Relaxed crystal structures

LaDyO3 (Pnma), relaxed in r2SCAN:
{"group": "Pnma", "cell": {"a": 6.09, "b": 8.518, "c": 5.884}, "sites": [["La", "4c", 0.049, 0.25, 0.4847], ["Dy", "4a", 0, 0, 0], ["O", "4c", 0.4405, 0.25, 0.6296], ["O", "8d", 0.1931, 0.5689, 0.6912]]}

DyIn3O6 (Ia-3), relaxed in r2SCAN:
{"group": "Ia-3", "cell": {"a": 10.284}, "sites": [["Dy", "8b", 0.25, 0.25, 0.25], ["In", "24d", 0.4675, 0, 0.25], ["O", "48e", 0.3938, 0.1517, 0.3838]]}

DyIn3O6 (Ibca), relaxed in r2SCAN:
{"group": "Ibca", "cell": {"a": 10.323, "b": 10.284, "c": 10.226}, "sites": [["In", "8b", 0.25, 0.25, 0.25], ["Dy", "8c", 0.4673, 0, 0.25], ["In", "8d", 0.25, 0.4647, 0], ["In", "8e", 0, 0.25, 0.4678], ["O", "16f", 0.3894, 0.1569, 0.3823], ["O", "16f", 0.3765, 0.3871, 0.1533], ["O", "16f", 0.1534, 0.3808, 0.3953]]}

DyIn3O6 (Pcca), relaxed in r2SCAN:
{"group": "Pcca", "cell": {"a": 10.263, "b": 10.271, "c": 10.288}, "sites": [["Dy", "4d", 0.25, 0, 0.472], ["Dy", "4c", 0, 0.9656, 0.25], ["In", "4e", 0.25, 0.5, 0.0379], ["In", "4c", 0, 0.4658, 0.25], ["In", "8f", 0.4658, 0.2565, 0.0014], ["In", "8f", 0.2496, 0.2556, 0.256], ["O", "8f", 0.3892, 0.3838, 0.157], ["O", "8f", 0.3824, 0.1584, 0.3966], ["O", "8f", 0.1539, 0.3943, 0.3855], ["O", "8f", 0.8922, 0.8751, 0.6494], ["O", "8f", 0.8826, 0.6524, 0.8864], ["O", "8f", 0.6577, 0.8821, 0.874]]}

DyIn3O6 (I212121), relaxed in r2SCAN:
{"group": "I2_12_12_1", "cell": {"a": 10.289, "b": 10.266, "c": 10.269}, "sites": [["Dy", "4a", 0.4699, 0, 0.25], ["In", "4a", 0.9654, 0, 0.25], ["Dy", "4b", 0.25, 0.9651, 0], ["In", "4b", 0.25, 0.4666, 0], ["In", "4c", 0, 0.25, 0.4643], ["In", "4c", 0, 0.25, 0.9682], ["In", "8d", 0.2481, 0.2527, 0.2474], ["O", "8d", 0.3914, 0.1585, 0.3811], ["O", "8d", 0.3751, 0.39, 0.1508], ["O", "8d", 0.1539, 0.3821, 0.3901], ["O", "8d", 0.6068, 0.8478, 0.618], ["O", "8d", 0.6167, 0.6129, 0.8411], ["O", "8d", 0.8478, 0.6237, 0.6085]]}

DyIn3O6 (Pcca), relaxed in r2SCAN:
{"group": "Pcca", "cell": {"a": 10.27, "b": 10.286, "c": 10.272}, "sites": [["Dy", "4c", 0, 0.7789, 0.25], ["Dy", "4d", 0.25, 0, 0.2816], ["In", "4c", 0, 0.2858, 0.25], ["In", "4e", 0.25, 0.5, 0.2126], ["In", "8f", 0.216, 0.7475, -0.0033], ["In", "4a", 0, 0, 0], ["In", "4b", 0, 0.5, 0], ["O", "8f", 0.1316, 0.1425, 0.9052], ["O", "8f", 0.4018, 0.6257, 0.6358], ["O", "8f", 0.6399, 0.4052, 0.6351], ["O", "8f", 0.368, 0.3585, 0.5939], ["O", "8f", 0.0921, 0.8662, 0.8598], ["O", "8f", 0.8591, 0.0985, 0.8756]]}
